Relaxed structures: I41/amd Mo2N(100) on I4/mmm La2O2Te(102)

2 cells of Mo2N(100) on 1 of La2O2Te(102), with [010] along [010]; the film is strained by −2.4% and −3.3% in the plane and +2.0% along its normal. The learned potential PET-MAD placed the film on the substrate, for up to three pairs of terminations. DFT then relaxed up to 6 Å on each side of the interface, with the rest of the substrate held and the rest of the film rigid, and the same atoms of each slab alone.

The interface (22 La, 48 Mo, 24 N, 22 O and 11 Te atoms), relaxed in r2SCAN+rVV10:
127
Lattice="4.113 0 0 0 15.4434 0 0 0 44.8" pbc="T T F"
La 2.054 13.472 6.664
O 4.111 14.414 7.046
Te 0 10.816 7.115
O 0.002 6.955 7.242
La 2.054 7.932 7.764
La 4.112 4.862 8.342
Te 2.05 2.111 8.845
O 2.056 5.897 8.902
O 2.056 13.667 8.88
La 4.112 14.738 9.421
La 2.055 11.543 10.001
O 0.001 4.895 10.643
Te 4.112 8.727 10.588
O 4.112 12.62 10.602
La 2.055 5.892 11.303
La 4.111 2.753 11.704
O 2.057 3.807 12.34
O 2.057 11.529 12.34
Te 2.057 15.39 12.34
La 0 12.54 12.977
La 2.057 9.422 13.444
O 0 2.712 14.081
Te 0 6.572 14.081
O 0 10.433 14.081
La 2.057 3.723 14.718
La 0 0.605 15.185
O 2.057 1.616 15.821
O 2.057 9.338 15.821
Te 2.057 13.199 15.821
La 0 10.35 16.458
La 2.057 7.231 16.925
O 0 0.521 17.562
Te 0 4.382 17.562
O 0 8.242 17.562
La 2.057 1.532 18.199
La 0 13.857 18.666
O 2.057 7.147 19.302
Te 2.057 11.008 19.302
O 2.057 14.869 19.302
La 0 8.163 19.962
La 2.056 5.11 20.543
O 0 13.725 21.019
Te 0 2.259 21.086
O 0 6.091 21.174
La 2.056 14.801 21.61
La 0 11.541 22.099
O 2.057 12.586 22.64
Te 2.057 8.862 22.738
O 2.057 5.101 22.998
La 0 6.178 23.609
La 2.057 2.983 23.997
Te 0 0.158 24.285
O 0 3.911 24.712
La 2.056 12.981 24.844
O 0 11.798 24.96
N 2.057 7.48 26.256
Mo 0 4.126 26.729
Mo 0 7.502 26.968
N 0 9.62 27.01
Mo 0 11.673 26.983
N 0 2.057 27.094
Mo 2.057 5.648 27.149
N 2.057 15.321 27.081
Mo 2.057 9.352 27.177
Mo 0 15.368 27.203
Mo 2.057 1.977 27.255
Mo 2.057 13.247 27.329
Mo 0 5.896 29.105
Mo 0 9.367 29.111
Mo 2.056 0.066 29.206
Mo 0 1.78 29.243
N 0 3.849 29.2
N 2.057 5.632 29.226
Mo 2.056 7.693 29.227
Mo 2.057 3.584 29.337
N 0 11.412 29.281
N 2.056 13.44 29.328
Mo 0 13.487 29.314
Mo 2.057 11.34 29.368
Mo 0 7.425 31.326
N 0 1.757 31.422
Mo 2.056 1.957 31.405
Mo 0 3.829 31.359
N 2.057 7.615 31.363
N 0 9.477 31.36
Mo 0 11.534 31.422
N 2.056 15.346 31.368
Mo 2.057 5.566 31.479
Mo 2.056 9.662 31.463
Mo 2.057 13.279 31.473
Mo 0 15.142 31.464
Mo 4.112 1.659 33.542
Mo 2.058 3.545 33.539
Mo 0 5.782 33.537
Mo 2.056 7.667 33.536
Mo 4.112 9.381 33.542
Mo 2.058 11.267 33.539
Mo 0 13.504 33.537
Mo 2.056 15.389 33.536
N 4.112 3.733 33.666
N 2.054 5.596 33.67
N 4.112 11.455 33.666
N 2.054 13.317 33.67
N 4.112 1.703 35.675
Mo 2.057 2.004 35.693
Mo 0.002 7.33 35.696
N 2.057 7.633 35.674
N 4.112 9.425 35.675
Mo 2.057 9.726 35.693
Mo 0.002 15.052 35.696
N 2.057 15.354 35.674
Mo 0.002 3.799 35.831
Mo 2.055 5.537 35.827
Mo 0.002 11.52 35.831
Mo 2.055 13.259 35.827
Mo 2.058 0.009 37.697
Mo 0 1.607 37.697
Mo 2.058 7.73 37.697
Mo 0 9.329 37.697
Mo 2.056 3.7 37.831
Mo 0 5.636 37.833
Mo 2.056 11.422 37.831
Mo 0 13.358 37.833
N 4.112 3.558 38.168
N 2.056 5.784 38.167
N 4.112 11.28 38.168
N 2.056 13.505 38.167

The slab of I4/mmm La2O2Te(102) alone (22 La, 22 O and 11 Te atoms), relaxed in r2SCAN+rVV10:
55
Lattice="4.113 0 0 0 15.4434 0 0 0 32" pbc="T T F"
La 2.054 13.472 6.84
O 4.111 14.414 7.222
Te 0 10.816 7.291
O 0.002 6.955 7.418
La 2.054 7.932 7.94
La 4.112 4.862 8.518
Te 2.05 2.111 9.021
O 2.056 5.897 9.078
O 2.056 13.667 9.056
La 4.112 14.738 9.597
La 2.055 11.543 10.177
O 0.001 4.895 10.819
Te 4.112 8.727 10.764
O 4.112 12.62 10.778
La 2.055 5.892 11.479
La 4.111 2.753 11.88
O 2.057 3.807 12.516
O 2.057 11.529 12.516
Te 2.057 15.39 12.516
La 0 12.54 13.153
La 2.057 9.422 13.62
O 0 2.712 14.257
Te 0 6.572 14.257
O 0 10.433 14.257
La 2.057 3.723 14.894
La 0 0.605 15.361
O 2.057 1.616 15.997
O 2.057 9.338 15.997
Te 2.057 13.199 15.997
La 0 10.35 16.634
La 2.057 7.231 17.101
O 0 0.521 17.738
Te 0 4.382 17.738
O 0 8.242 17.738
La 2.057 1.532 18.375
La 0 13.857 18.842
O 2.057 7.147 19.478
Te 2.057 11.008 19.478
O 2.057 14.869 19.478
La 0 8.198 20.128
La 2.056 5.047 20.529
Te 4.112 2.228 21.237
O 0 6.039 21.178
O 0 13.76 21.229
La 2.057 14.825 21.832
La 0.001 11.637 22.448
O 2.056 5.03 22.937
Te 2.056 8.793 22.979
O 2.057 12.713 22.97
La 4.112 6.061 23.483
La 2.057 2.992 24.084
O 4.112 3.989 24.615
Te 0.001 0.139 24.701
O 0.001 12.004 24.822
La 2.057 12.943 25.186

The strained slab of I41/amd Mo2N(100) alone (48 Mo and 24 N atoms), relaxed in r2SCAN+rVV10:
72
Lattice="4.113 0 0 0 15.4434 0 0 0 25.6" pbc="T T F"
N 4.111 1.801 7.213
N 2.054 7.357 7.209
N 4.111 9.523 7.213
N 2.054 15.079 7.209
Mo 2.054 1.71 7.484
Mo 4.111 3.815 7.511
Mo 2.054 5.343 7.511
Mo 4.111 7.447 7.483
Mo 2.054 9.432 7.484
Mo 4.111 11.537 7.511
Mo 2.054 13.065 7.511
Mo 4.111 15.168 7.483
Mo 4.111 1.574 9.514
N 4.111 3.645 9.541
N 2.054 5.513 9.543
Mo 2.054 7.583 9.514
Mo 4.111 9.296 9.514
N 4.111 11.367 9.541
N 2.054 13.235 9.543
Mo 2.054 15.305 9.514
Mo 2.054 3.419 9.626
Mo 4.111 5.739 9.624
Mo 2.055 11.141 9.626
Mo 4.111 13.46 9.624
N 4.111 1.65 11.662
Mo 2.054 1.838 11.748
Mo 4.111 7.321 11.746
N 2.054 7.51 11.66
N 4.111 9.371 11.662
Mo 2.054 9.56 11.748
Mo 4.111 15.042 11.746
N 2.054 15.231 11.66
Mo 4.111 3.711 11.755
Mo 2.054 5.448 11.755
Mo 4.111 11.433 11.755
Mo 2.054 13.17 11.755
Mo 2.056 3.459 13.847
Mo 4.111 5.695 13.846
Mo 2.054 7.581 13.845
Mo 2.056 11.18 13.847
Mo 4.111 13.417 13.846
Mo 2.054 15.302 13.845
Mo 4.11 1.573 13.85
Mo 4.11 9.294 13.85
N 4.11 3.647 13.974
N 2.052 5.509 13.978
N 4.11 11.368 13.974
N 2.052 13.23 13.978
N 4.11 1.617 15.983
Mo 2.055 1.917 16.002
Mo 0 7.243 16.004
N 2.055 7.546 15.982
N 4.11 9.338 15.983
Mo 2.055 9.639 16.002
Mo 0 14.965 16.004
N 2.055 15.268 15.982
Mo 4.112 3.712 16.139
Mo 2.053 5.45 16.136
Mo 4.112 11.434 16.139
Mo 2.053 13.172 16.136
Mo 4.111 1.521 18.006
Mo 2.056 7.644 18.005
Mo 4.111 9.242 18.006
Mo 2.056 15.365 18.005
Mo 2.054 3.614 18.14
Mo 4.111 5.55 18.142
Mo 2.054 11.335 18.14
Mo 4.111 13.271 18.142
N 4.11 3.471 18.476
N 2.054 5.697 18.475
N 4.11 11.193 18.476
N 2.054 13.419 18.475
